Relaxed structures from a DFT study of these cases:
- N on O's site with added H near the interface of amorphous Al2O3 on bixbyite In2O3(001)
- N on O's site near the interface of amorphous Al2O3 on bixbyite In2O3(001)

They can include metastable forms and reference structures, such as a clean host or a free molecule. Learned potentials proposed many of the starting structures, and made any amorphous part.

A periodic cell (Al44HIn48NO137), relaxed in r2SCAN:
231
Lattice="10.1571 0 0 0 10.1571 0 0 0 26.5713" pbc="T T T"
O 6.586 4.005 0.133
O 1.978 4.526 0.197
O 3.881 9.401 0.333
In 2.651 7.716 0.927
In 0.11 4.925 1.031
In 7.895 2.66 1.149
In 7.599 7.704 1.137
In 0.213 9.791 1.077
In 2.722 2.793 1.18
In 5.304 5.382 1.174
In 5.273 0.528 1.256
O 9.314 1.206 2.108
O 1.183 6.406 2.131
O 6.31 9.062 2.123
O 4.202 4.001 2.227
O 3.989 6.753 2.292
O 1.716 9.123 2.411
O 3.645 1.315 2.528
O 8.76 4.123 2.48
O 6.753 6.292 2.496
O 9.063 8.623 2.463
O 6.493 1.707 2.63
O 1.375 3.606 2.638
In 7.819 0.094 3.326
In 2.644 5.221 3.298
In 0.47 7.732 3.646
In 5.491 7.728 3.638
In 9.975 2.672 3.675
In 4.901 2.655 3.755
In 2.64 0.142 3.975
In 7.77 5.21 4.037
O 3.982 8.704 4.737
O 1.331 1.698 4.824
O 6.419 3.671 4.822
O 9.08 6.799 4.796
O 6.762 9.177 4.841
O 8.722 1.267 4.866
O 3.636 4.13 4.9
O 1.714 6.339 4.873
O 6.291 6.428 5.221
O 1.224 9.105 5.2
O 4.069 1.325 5.268
O 9.186 4.026 5.257
In 0.127 0.495 6.216
In 2.66 2.706 6.218
In 7.75 2.697 6.222
In 5.192 4.899 6.231
In 0.126 5.587 6.219
In 2.643 7.775 6.206
In 7.723 7.775 6.196
In 5.202 9.957 6.188
O 6.297 1.368 7.174
O 1.242 4.057 7.202
O 4.07 6.442 7.202
O 9.144 9.126 7.159
O 3.606 9.215 7.527
O 1.681 1.297 7.572
O 9.082 1.737 7.641
O 6.766 4.131 7.561
O 8.694 6.366 7.552
O 1.301 6.824 7.643
O 6.375 8.749 7.611
O 3.99 3.67 7.673
In 7.705 0.182 8.387
In 2.653 5.259 8.436
In 4.822 7.812 8.744
In 0.454 2.735 8.751
In 5.537 2.722 8.777
In 9.902 7.802 8.751
In 2.642 0.188 9.088
In 7.715 5.275 9.095
O 6.362 6.852 9.848
O 1.282 8.792 9.849
O 6.749 1.31 9.944
O 3.969 1.768 9.948
O 9.069 3.697 9.87
O 8.66 9.236 9.911
O 1.67 4.167 9.985
O 3.598 6.404 9.986
O 1.21 1.41 10.332
O 6.309 4.102 10.318
O 9.126 6.477 10.338
O 4.055 9.185 10.295
In 0.058 10.059 11.249
In 5.145 0.57 11.33
In 2.625 2.716 11.344
In 7.73 2.753 11.287
In 0.08 4.931 11.29
In 5.209 5.651 11.321
In 7.633 7.838 11.286
In 2.648 7.865 11.286
O 4.091 4.067 12.216
O 1.186 6.483 12.333
O 6.177 9.171 12.269
O 9.13 1.428 12.372
O 6.36 1.863 12.643
O 9.009 8.85 12.568
O 1.673 9.286 12.565
O 1.293 3.703 12.731
O 8.691 4.179 12.653
O 6.726 6.428 12.652
O 3.952 6.907 12.743
O 3.558 1.372 12.889
In 2.651 5.292 13.342
In 7.608 0.166 13.412
In 0.348 7.92 13.701
In 4.868 2.797 13.889
In 9.91 2.808 13.923
In 5.39 7.776 14.096
In 7.843 5.385 14.17
In 2.49 0.161 14.295
O 8.965 7.046 14.817
O 3.677 4.369 14.857
O 6.978 8.963 14.871
O 6.644 3.538 15.107
O 5.67 1.188 15.178
O 8.606 1.204 15.179
O 1.053 1.709 15.169
O 1.78 6.664 15.242
O 0.852 9.312 15.17
O 6.09 6.092 15.302
O 9.34 4.253 15.369
N 3.827 8.841 15.392
H 0.898 6.476 15.616
Al 7.124 1.951 15.792
Al 8.083 8.139 15.92
Al 10.046 0.358 16.077
Al 4.641 0.17 16.197
Al 6.085 4.706 16.343
O 3.318 1.324 16.416
Al 2.644 7.796 16.426
Al 3.182 4.828 16.466
O 1.573 4.099 16.626
Al 1.847 2.214 16.795
Al 10.042 4.772 16.889
O 9.157 9.156 16.921
O 4.667 3.978 17.168
O 7.125 7.611 17.287
O 7.518 4.778 17.428
O 3.352 6.332 17.391
O 9.723 6.452 17.368
O 7.28 2.038 17.546
O 5.667 9.941 17.548
O 0.58 1.161 17.573
O 1.598 8.451 17.776
Al 9.938 8.111 18.227
Al 7.797 6.331 18.273
Al 7.992 3.376 18.499
O 9.751 3.885 18.482
Al 5.98 8.34 18.463
O 2.419 2.822 18.563
Al 4.165 3.144 18.644
Al 6.548 0.805 18.722
O 4.258 8.202 18.922
O 6.118 6.456 19.155
Al 2.611 8.708 19.221
Al 0.779 0.721 19.289
Al 3.946 6.415 19.273
O 5.008 1.75 19.401
Al 1.098 3.564 19.536
O 8.83 7.068 19.54
O 6.909 9.38 19.56
O 9.858 9.481 19.583
O 2.467 0.225 19.725
O 6.865 3.845 19.726
O 4.214 4.578 19.682
O 7.748 1.447 19.999
O 2.229 7.185 20.007
O 0.329 2.136 20.271
Al 5.99 5.275 20.563
Al 8.307 9.803 20.63
O 1.843 4.694 20.664
Al 3.965 0.953 20.779
Al 6.522 2.528 20.946
O 4.492 6.403 21.123
Al 8.531 6.826 21.273
Al 1.573 6.316 21.397
O 3.122 2.39 21.516
Al 3.662 4.178 21.494
O 5.586 1.18 21.749
Al 9.353 2.255 21.681
O 7.315 5.671 21.697
O 5.465 3.928 21.777
O 7.88 8.402 21.828
O 3.757 9.472 21.763
O 9.191 0.506 22.024
O 10.04 6.16 21.959
O 7.816 2.95 22.102
Al 4.057 7.714 22.198
O 0.254 3.377 22.601
O 2.4 7.281 22.693
Al 1.942 2.785 22.939
O 1.5 0.917 22.955
Al 6.94 4.227 23.073
O 2.876 4.422 23.085
Al 2.951 10.121 23.189
Al 0.02 0.02 23.407
Al 9.981 4.971 23.367
Al 6.952 8.306 23.372
Al 5.736 1.166 23.498
O 5.237 7.748 23.523
O 0.138 8.509 23.924
O 6.904 10.015 24.015
O 4.107 0.892 24.122
O 8.45 4.681 24.126
O 6.178 2.716 24.163
O 6.13 5.38 24.151
O 7.97 7.363 24.431
O 0.92 5.823 24.484
Al 1.774 7.602 24.452
O 2.538 9.253 24.606
O 1.733 2.989 24.709
O 9.501 1.001 24.78
Al 4.88 6.356 24.903
Al 2.46 4.773 25.036
Al 7.513 5.772 25.252
O 3.167 6.74 25.312
Al 7.934 0.33 25.401
Al 9.472 7.749 25.395
Al 0.479 2.167 25.608
Al 5.359 3.206 25.64
O 4.248 4.587 25.587
Al 3.228 0.398 25.743
O 6.074 6.735 26.279
O 0.904 8.021 26.296
O 8.632 9.12 26.314
O 4.248 1.943 26.434
O 6.941 1.163 26.524
O 8.823 6.31 26.522
O 1.595 1.064 26.55
O 9.606 3.162 26.568

A periodic cell (Al44HIn48NO137), relaxed in r2SCAN:
231
Lattice="10.1571 0 0 0 10.1571 0 0 0 26.5713" pbc="T T T"
O 6.569 4.004 0.14
O 1.97 4.517 0.195
O 3.877 9.41 0.328
In 2.654 7.719 0.922
In 0.105 4.929 1.03
In 7.889 2.663 1.149
In 7.594 7.71 1.14
In 0.211 9.793 1.079
In 2.718 2.792 1.185
In 5.301 5.387 1.18
In 5.271 0.531 1.253
O 9.312 1.207 2.112
O 1.185 6.405 2.129
O 6.305 9.066 2.13
O 4.2 4.002 2.229
O 3.988 6.757 2.299
O 1.716 9.123 2.413
O 3.646 1.314 2.532
O 8.761 4.123 2.483
O 6.755 6.293 2.501
O 9.063 8.623 2.466
O 6.493 1.706 2.632
O 1.376 3.605 2.645
In 7.818 0.094 3.329
In 2.646 5.219 3.301
In 0.474 7.729 3.646
In 5.495 7.724 3.646
In 9.978 2.666 3.678
In 4.903 2.654 3.756
In 2.647 0.136 3.978
In 7.774 5.205 4.04
O 3.989 8.701 4.747
O 1.337 1.69 4.83
O 6.427 3.661 4.828
O 9.088 6.793 4.801
O 6.772 9.17 4.849
O 8.729 1.257 4.873
O 3.642 4.124 4.904
O 1.719 6.335 4.876
O 6.302 6.422 5.227
O 1.231 9.097 5.207
O 4.08 1.318 5.273
O 9.191 4.018 5.261
In 0.136 0.484 6.223
In 2.67 2.696 6.221
In 7.759 2.686 6.23
In 5.203 4.888 6.235
In 0.136 5.576 6.22
In 2.652 7.768 6.211
In 7.736 7.766 6.203
In 5.213 9.952 6.197
O 6.311 1.356 7.193
O 1.25 4.042 7.202
O 4.084 6.434 7.199
O 9.159 9.113 7.182
O 3.622 9.203 7.541
O 1.696 1.282 7.581
O 9.092 1.719 7.649
O 6.779 4.121 7.568
O 8.706 6.353 7.559
O 1.314 6.811 7.647
O 6.392 8.742 7.618
O 4.004 3.657 7.676
In 7.723 0.163 8.405
In 2.666 5.245 8.428
In 4.845 7.798 8.746
In 0.471 2.71 8.757
In 5.555 2.712 8.788
In 9.916 7.78 8.763
In 2.663 0.179 9.101
In 7.733 5.259 9.105
O 3.997 1.749 9.95
O 9.086 3.668 9.874
O 6.39 6.855 9.86
O 1.299 8.777 9.855
O 8.67 9.211 9.949
O 6.771 1.283 9.968
O 1.685 4.147 9.976
O 3.619 6.389 9.971
O 6.337 4.083 10.326
O 9.149 6.45 10.346
O 4.084 9.172 10.316
O 1.229 1.383 10.352
In 5.182 0.548 11.349
In 2.65 2.721 11.33
In 7.758 2.726 11.301
In 0.099 4.892 11.294
In 5.233 5.654 11.315
In 2.662 7.834 11.266
In 7.675 7.807 11.33
In 0.068 10.019 11.274
O 4.107 4.08 12.181
O 1.21 6.452 12.296
O 9.167 1.391 12.399
O 6.208 9.154 12.361
O 6.752 6.395 12.644
O 9.055 8.802 12.649
O 1.642 9.207 12.581
O 6.398 1.84 12.676
O 1.322 3.681 12.739
O 8.719 4.139 12.656
O 3.996 6.945 12.723
O 3.595 1.357 12.846
In 2.687 5.326 13.366
In 7.662 0.136 13.467
In 0.391 7.746 13.774
In 4.883 2.827 13.856
In 9.973 2.783 13.939
In 5.37 7.843 14.126
In 2.496 0.1 14.16
In 7.804 5.324 14.156
O 3.673 4.275 14.823
O 8.906 6.993 14.785
O 6.979 9.015 15.038
O 6.636 3.605 15.097
O 8.66 1.214 15.191
O 5.669 1.268 15.226
O 1.166 1.569 15.163
O 2.074 6.473 15.207
O 6.039 6.162 15.281
O 1 9.099 15.298
O 9.303 4.195 15.369
N 3.787 9 15.415
Al 7.172 2.033 15.773
Al 8.123 8.046 15.961
Al 10.124 0.29 16.094
Al 4.532 0.344 16.208
Al 5.996 4.78 16.33
Al 3.028 5.068 16.293
Al 2.39 7.906 16.268
O 1.541 4.092 16.556
H 6.415 9.592 16.66
O 3.461 1.568 16.811
Al 1.841 2.281 16.847
Al 10.079 4.864 16.795
O 9.158 9.153 16.913
O 4.58 4.134 17.127
O 9.612 6.506 17.346
O 7.117 7.618 17.336
O 7.45 4.825 17.396
O 5.796 9.913 17.379
O 7.305 2.046 17.543
O 3.183 6.378 17.494
O 0.581 1.173 17.558
O 1.546 8.508 17.807
Al 7.902 6.331 18.272
Al 9.929 8.162 18.286
Al 7.977 3.455 18.433
O 9.721 3.992 18.439
Al 4.069 3.096 18.469
O 2.3 2.89 18.609
Al 6.008 8.149 18.643
Al 6.566 0.842 18.746
O 4.273 8.167 18.973
Al 2.623 8.736 19.201
Al 0.772 0.778 19.292
O 4.977 1.704 19.308
Al 3.679 6.338 19.276
O 6.317 6.471 19.273
Al 1.016 3.646 19.547
O 6.866 9.398 19.537
O 4.204 4.527 19.633
O 8.913 7.109 19.571
O 9.818 9.557 19.584
O 2.458 0.251 19.715
O 6.893 3.83 19.726
O 7.715 1.416 20.048
O 2.15 7.259 20.037
O 0.26 2.193 20.256
Al 5.974 5.253 20.54
O 1.82 4.774 20.643
Al 8.282 9.828 20.644
Al 3.948 0.979 20.749
Al 6.527 2.545 20.957
O 4.409 6.358 21.084
Al 8.498 6.83 21.281
Al 1.525 6.362 21.429
O 3.099 2.405 21.495
Al 3.652 4.191 21.454
O 5.556 1.205 21.729
Al 9.338 2.263 21.701
O 7.293 5.662 21.717
O 3.75 9.472 21.745
O 5.456 3.928 21.763
O 7.834 8.413 21.813
O 9.182 0.512 22.042
O 10.004 6.175 21.992
O 7.805 2.952 22.127
Al 4.036 7.704 22.166
O 0.251 3.389 22.602
O 2.387 7.298 22.71
O 1.497 0.921 22.942
Al 1.944 2.792 22.929
Al 6.929 4.248 23.07
O 2.87 4.422 23.068
Al 2.947 10.118 23.176
Al 0.022 0.026 23.413
Al 9.969 4.974 23.383
Al 6.925 8.316 23.369
Al 5.718 1.183 23.482
O 5.216 7.738 23.494
O 0.127 8.512 23.928
O 6.884 10.027 24.007
O 4.096 0.896 24.112
O 8.438 4.689 24.141
O 6.16 2.726 24.16
O 6.118 5.386 24.159
O 7.951 7.38 24.429
O 0.923 5.821 24.49
Al 1.767 7.614 24.469
O 2.521 9.27 24.606
O 1.729 2.986 24.703
O 9.497 1.006 24.784
Al 4.863 6.359 24.904
Al 2.448 4.763 25.03
Al 7.501 5.787 25.252
O 3.161 6.764 25.335
Al 7.922 0.338 25.393
Al 9.456 7.764 25.395
Al 0.475 2.172 25.611
Al 5.346 3.215 25.637
O 4.233 4.595 25.578
Al 3.221 0.408 25.736
O 6.062 6.742 26.282
O 0.892 8.029 26.299
O 8.618 9.13 26.315
O 4.24 1.948 26.431
O 6.935 1.169 26.524
O 8.814 6.321 26.519
O 1.589 1.071 26.556
O 9.599 3.167 26.568

A periodic cell (Al44HIn48NO137), relaxed in r2SCAN:
231
Lattice="10.1571 0 0 0 10.1571 0 0 0 26.5713" pbc="T T T"
O 6.563 4.022 0.134
O 1.966 4.541 0.194
O 3.872 9.428 0.325
In 2.648 7.735 0.917
In 0.098 4.948 1.025
In 7.883 2.679 1.142
In 7.59 7.727 1.134
In 0.207 9.811 1.071
In 5.268 0.547 1.248
In 2.712 2.809 1.179
In 5.295 5.404 1.173
O 9.307 1.223 2.105
O 1.18 6.421 2.125
O 6.3 9.08 2.125
O 4.196 4.018 2.224
O 3.983 6.772 2.293
O 1.711 9.139 2.408
O 3.642 1.329 2.527
O 8.757 4.136 2.478
O 6.751 6.307 2.495
O 9.059 8.639 2.462
O 6.49 1.72 2.627
O 1.371 3.619 2.641
In 7.814 0.107 3.322
In 2.642 5.232 3.294
In 0.468 7.743 3.64
In 5.492 7.735 3.639
In 4.898 2.666 3.749
In 9.974 2.677 3.671
In 2.644 0.147 3.971
In 7.769 5.215 4.034
O 3.986 8.71 4.743
O 1.332 1.698 4.824
O 6.423 3.668 4.822
O 9.085 6.802 4.795
O 6.769 9.18 4.844
O 8.726 1.265 4.868
O 3.637 4.133 4.898
O 1.714 6.345 4.871
O 6.298 6.43 5.221
O 1.229 9.105 5.203
O 4.078 1.325 5.268
O 9.186 4.026 5.255
In 0.132 0.49 6.217
In 2.666 2.701 6.213
In 7.756 2.692 6.224
In 5.2 4.893 6.227
In 0.132 5.583 6.213
In 2.648 7.774 6.205
In 7.733 7.773 6.195
In 5.21 9.957 6.191
O 6.311 1.357 7.187
O 1.246 4.047 7.194
O 4.079 6.437 7.189
O 9.157 9.118 7.178
O 3.622 9.206 7.539
O 1.696 1.285 7.575
O 9.089 1.722 7.646
O 6.772 4.123 7.56
O 8.703 6.36 7.553
O 1.309 6.817 7.643
O 6.39 8.743 7.613
O 3.999 3.658 7.67
In 7.723 0.162 8.401
In 2.66 5.247 8.418
In 0.471 2.712 8.749
In 4.845 7.796 8.739
In 5.545 2.704 8.775
In 9.912 7.785 8.76
In 2.666 0.18 9.095
In 7.727 5.265 9.092
O 3.995 1.741 9.949
O 9.082 3.677 9.857
O 6.387 6.855 9.861
O 1.3 8.779 9.855
O 6.759 1.271 9.962
O 1.685 4.143 9.969
O 3.614 6.389 9.954
O 8.669 9.211 9.951
O 1.232 1.383 10.345
O 6.328 4.08 10.305
O 9.141 6.454 10.345
O 4.091 9.165 10.317
In 2.65 2.712 11.331
In 7.746 2.727 11.27
In 0.098 4.895 11.279
In 5.213 5.63 11.294
In 2.66 7.835 11.263
In 7.674 7.804 11.334
In 0.087 10.019 11.274
In 5.172 0.536 11.358
O 4.108 4.051 12.188
O 1.217 6.449 12.277
O 9.163 1.405 12.361
O 6.203 9.148 12.411
O 8.704 4.133 12.63
O 6.721 6.397 12.638
O 9.06 8.819 12.643
O 1.674 9.225 12.599
O 6.391 1.844 12.657
O 1.308 3.679 12.725
O 3.976 6.897 12.691
O 3.594 1.337 12.86
In 7.678 0.169 13.42
In 2.675 5.295 13.362
In 0.433 7.769 13.749
In 4.865 2.766 13.888
In 9.95 2.778 13.911
In 7.777 5.287 14.126
In 5.335 7.745 14.098
In 2.537 0.11 14.245
O 8.951 6.934 14.68
O 3.668 4.252 14.829
O 7.149 8.856 15.014
O 1.077 1.564 15.114
O 6.586 3.525 15.107
O 5.762 1.087 15.191
O 8.63 1.149 15.173
O 2.069 6.438 15.21
O 6.052 6.094 15.256
O 1.032 9.088 15.312
O 9.239 4.153 15.362
N 3.854 8.884 15.39
H 6.721 9.394 15.702
Al 7.17 1.974 15.79
Al 10.12 0.275 16.078
Al 8.327 7.832 16.058
Al 4.595 0.226 16.237
Al 5.981 4.725 16.324
Al 3.004 5.05 16.288
Al 2.441 7.846 16.291
O 3.347 1.415 16.449
O 1.499 4.091 16.535
Al 1.839 2.264 16.775
Al 10.021 4.861 16.764
O 9.184 9.139 16.922
O 4.562 4.084 17.131
O 9.489 6.556 17.223
O 7.088 7.621 17.294
O 7.419 4.821 17.4
O 0.585 1.175 17.537
O 7.297 2.059 17.545
O 3.225 6.376 17.472
O 5.676 9.937 17.529
O 1.536 8.464 17.815
Al 7.763 6.345 18.3
Al 9.916 8.174 18.311
Al 7.967 3.456 18.448
O 9.718 4.024 18.419
O 2.351 2.876 18.541
Al 5.959 8.327 18.505
Al 4.1 3.208 18.575
Al 6.526 0.835 18.723
O 4.242 8.209 18.977
O 6.187 6.526 19.234
Al 2.596 8.749 19.214
Al 0.763 0.786 19.273
Al 3.779 6.419 19.267
O 4.968 1.799 19.352
Al 1.043 3.649 19.492
O 8.889 7.076 19.535
O 6.895 9.407 19.555
O 9.822 9.559 19.594
O 2.446 0.274 19.706
O 6.879 3.891 19.725
O 4.197 4.605 19.666
O 7.704 1.463 20.021
O 2.163 7.259 20.043
O 0.265 2.216 20.221
O 1.81 4.761 20.628
Al 5.962 5.316 20.559
Al 8.272 9.861 20.64
Al 3.938 1.01 20.753
Al 6.504 2.576 20.934
O 4.415 6.398 21.124
Al 8.514 6.856 21.273
Al 1.544 6.354 21.424
O 3.094 2.442 21.498
Al 3.646 4.234 21.474
O 5.552 1.229 21.729
Al 9.326 2.301 21.665
O 7.291 5.71 21.709
O 3.735 9.509 21.748
O 5.447 3.965 21.767
O 7.866 8.437 21.819
O 9.177 0.554 22.024
O 10.014 6.193 21.98
O 7.793 2.987 22.102
Al 4.028 7.747 22.18
O 0.234 3.413 22.589
O 2.379 7.322 22.712
O 1.487 0.953 22.941
Al 1.923 2.823 22.919
Al 6.921 4.266 23.065
O 2.839 4.47 23.063
Al 2.937 10.155 23.179
Al 0.007 0.059 23.4
Al 9.963 4.998 23.375
Al 6.931 8.335 23.36
Al 5.718 1.203 23.478
O 5.216 7.775 23.503
O 0.12 8.546 23.924
O 6.887 10.048 23.999
O 4.095 0.923 24.113
O 8.431 4.709 24.131
O 6.159 2.748 24.155
O 6.113 5.412 24.151
O 7.95 7.398 24.426
O 0.904 5.853 24.493
Al 1.759 7.643 24.46
O 2.518 9.295 24.603
O 1.716 3.019 24.694
O 9.489 1.03 24.779
Al 4.859 6.387 24.898
Al 2.437 4.796 25.03
Al 7.496 5.807 25.245
O 3.153 6.783 25.329
Al 7.919 0.356 25.39
Al 9.454 7.782 25.388
Al 0.469 2.195 25.603
Al 5.338 3.235 25.631
O 4.226 4.615 25.568
Al 3.219 0.429 25.735
O 6.057 6.761 26.278
O 0.888 8.053 26.296
O 8.614 9.148 26.311
O 4.236 1.969 26.43
O 1.586 1.096 26.549
O 6.93 1.185 26.519
O 8.809 6.338 26.516
O 9.593 3.187 26.564

A periodic cell (Al44HIn48NO137, charge +2), relaxed in r2SCAN:
231
Lattice="10.1571 0 0 0 10.1571 0 0 0 26.5713" pbc="T T T"
O 6.657 4.128 0.045
O 2.092 4.542 0.166
O 3.902 9.395 0.31
In 2.647 7.749 0.949
In 0.152 4.965 1.028
In 7.928 2.715 1.141
In 0.21 9.805 1.068
In 2.748 2.766 1.194
In 5.299 5.422 1.185
In 7.615 7.731 1.173
In 5.287 0.531 1.261
O 9.322 1.241 2.067
O 1.211 6.422 2.108
O 6.323 9.088 2.135
O 4.241 3.994 2.197
O 3.994 6.769 2.304
O 1.725 9.143 2.401
O 3.676 1.311 2.532
O 8.795 4.156 2.464
O 6.762 6.302 2.495
O 9.086 8.652 2.468
O 6.525 1.739 2.595
O 1.391 3.635 2.588
In 7.838 0.123 3.327
In 2.681 5.227 3.3
In 0.493 7.748 3.649
In 10.009 2.683 3.664
In 5.519 7.736 3.659
In 4.939 2.661 3.754
In 2.675 0.142 3.981
In 7.799 5.219 4.037
O 4.013 8.711 4.738
O 8.767 1.273 4.85
O 1.37 1.71 4.8
O 6.461 3.669 4.813
O 9.114 6.803 4.784
O 6.799 9.184 4.84
O 3.672 4.128 4.879
O 1.742 6.346 4.851
O 9.226 4.027 5.237
O 6.334 6.431 5.219
O 1.262 9.108 5.196
O 4.114 1.325 5.263
In 0.169 0.495 6.208
In 2.704 2.699 6.209
In 7.797 2.694 6.217
In 5.237 4.893 6.223
In 0.168 5.579 6.204
In 2.684 7.771 6.199
In 7.767 7.777 6.193
In 5.246 9.96 6.194
O 6.354 1.359 7.176
O 1.282 4.044 7.186
O 4.114 6.436 7.174
O 9.195 9.12 7.165
O 6.815 4.123 7.548
O 8.743 6.359 7.538
O 3.66 9.202 7.529
O 1.733 1.28 7.558
O 9.13 1.726 7.632
O 1.348 6.812 7.624
O 6.428 8.746 7.612
O 4.04 3.658 7.654
In 7.765 0.166 8.389
In 2.696 5.24 8.402
In 0.514 2.706 8.74
In 4.879 7.793 8.727
In 9.957 7.781 8.734
In 5.591 2.702 8.758
In 2.708 0.174 9.079
In 7.779 5.255 9.073
O 6.425 6.836 9.838
O 1.341 8.764 9.844
O 4.042 1.737 9.92
O 9.133 3.675 9.856
O 3.647 6.381 9.933
O 8.723 9.213 9.932
O 6.814 1.278 9.956
O 1.727 4.139 9.97
O 1.282 1.372 10.328
O 6.381 4.071 10.295
O 9.197 6.446 10.328
O 4.114 9.153 10.316
In 5.249 5.61 11.249
In 2.679 7.81 11.244
In 0.136 10.005 11.243
In 5.213 0.536 11.32
In 2.696 2.704 11.309
In 7.802 2.738 11.259
In 0.149 4.885 11.28
In 7.732 7.793 11.273
O 4.154 4.043 12.168
O 9.25 1.413 12.342
O 1.238 6.431 12.318
O 6.298 9.153 12.312
O 6.781 6.391 12.619
O 4.006 6.865 12.644
O 9.101 8.79 12.634
O 1.668 9.189 12.602
O 6.456 1.833 12.652
O 1.377 3.656 12.749
O 8.771 4.129 12.651
O 3.644 1.346 12.825
In 7.771 0.196 13.33
In 2.731 5.274 13.371
In 4.932 2.777 13.834
In 0.424 7.746 13.763
In 10.033 2.758 13.935
In 5.453 7.723 13.905
In 7.862 5.304 14.138
In 2.545 0.074 14.175
O 3.841 4.304 14.825
O 8.929 6.986 14.825
O 7.101 8.976 14.927
N 4.194 9.171 15.008
O 1.143 1.433 15.126
O 6.658 3.572 15.085
O 8.698 1.138 15.169
O 5.837 1.172 15.246
O 2.137 6.353 15.23
O 6.142 6.193 15.263
O 9.294 4.137 15.39
O 1.087 8.925 15.421
H 6.575 9.649 15.396
Al 7.284 2.039 15.785
Al 8.117 7.993 16.01
Al 0.013 0.202 16.11
Al 4.647 0.337 16.258
Al 5.999 4.77 16.259
Al 3.054 4.997 16.29
O 1.576 3.961 16.427
O 3.422 1.481 16.599
Al 1.65 7.354 16.66
Al 1.858 2.208 16.824
Al 0.011 4.803 16.77
O 9.146 9.098 16.941
O 4.604 4.188 17.163
O 0.077 6.556 17.203
O 7.458 4.889 17.382
O 7.084 7.626 17.368
O 7.315 2.095 17.55
O 0.577 1.148 17.562
O 2.886 6.224 17.627
O 5.629 9.944 17.575
O 1.425 8.583 17.985
Al 7.987 3.497 18.445
O 9.748 4.013 18.404
Al 7.527 6.311 18.421
Al 9.841 8.177 18.398
O 2.337 2.913 18.568
Al 4.089 3.231 18.557
Al 5.87 8.365 18.554
Al 6.512 0.864 18.732
O 4.147 8.146 18.954
Al 0.712 0.772 19.309
Al 3.58 6.38 19.334
O 6.068 6.582 19.323
Al 2.564 8.789 19.3
O 4.979 1.858 19.378
Al 1.034 3.655 19.524
O 8.822 6.98 19.471
O 6.822 9.433 19.604
O 9.726 9.566 19.649
O 6.891 3.972 19.719
O 4.176 4.607 19.687
O 2.418 0.321 19.759
O 7.678 1.492 20.026
O 2.086 7.311 20.14
O 0.236 2.224 20.246
Al 5.86 5.327 20.598
O 1.794 4.792 20.653
Al 8.206 9.894 20.682
Al 3.909 1.047 20.77
Al 6.464 2.603 20.908
O 4.3 6.356 21.189
Al 8.454 6.833 21.268
O 3.058 2.463 21.527
Al 3.594 4.257 21.491
Al 1.482 6.362 21.494
O 5.528 1.235 21.726
Al 9.28 2.317 21.68
O 5.401 3.958 21.776
O 7.182 5.752 21.765
O 7.855 8.427 21.817
O 3.7 9.502 21.756
O 9.937 6.17 21.997
O 9.111 0.578 22.065
O 7.75 3.026 22.082
Al 3.958 7.75 22.201
O 0.188 3.413 22.629
O 2.319 7.335 22.768
O 1.45 0.942 22.949
Al 1.882 2.814 22.928
Al 6.839 4.247 23.075
O 2.799 4.484 23.085
Al 2.9 10.148 23.189
Al 10.124 0.06 23.417
Al 9.874 4.986 23.412
Al 6.944 8.335 23.366
Al 5.7 1.188 23.469
O 5.202 7.811 23.5
O 0.053 8.544 23.946
O 6.883 10.045 24.007
O 4.084 0.897 24.118
O 6.138 2.742 24.137
O 8.319 4.701 24.147
O 5.949 5.372 24.218
O 0.849 5.823 24.515
O 7.872 7.332 24.455
Al 1.704 7.646 24.506
O 2.492 9.285 24.62
O 1.732 3.001 24.7
O 9.485 1.037 24.814
Al 4.869 6.609 24.895
Al 2.441 4.792 24.952
O 3.144 6.741 25.303
Al 7.905 0.376 25.4
Al 7.422 5.71 25.369
Al 9.389 7.758 25.397
Al 0.495 2.179 25.611
O 4.226 4.517 25.607
Al 3.231 0.407 25.74
Al 5.412 3.152 25.677
O 6.017 6.802 26.301
O 0.867 8.022 26.29
O 8.576 9.152 26.318
O 4.266 1.933 26.448
O 6.91 1.296 26.469
O 8.788 6.326 26.546
O 1.61 1.087 26.562
O 9.66 3.241 26.55
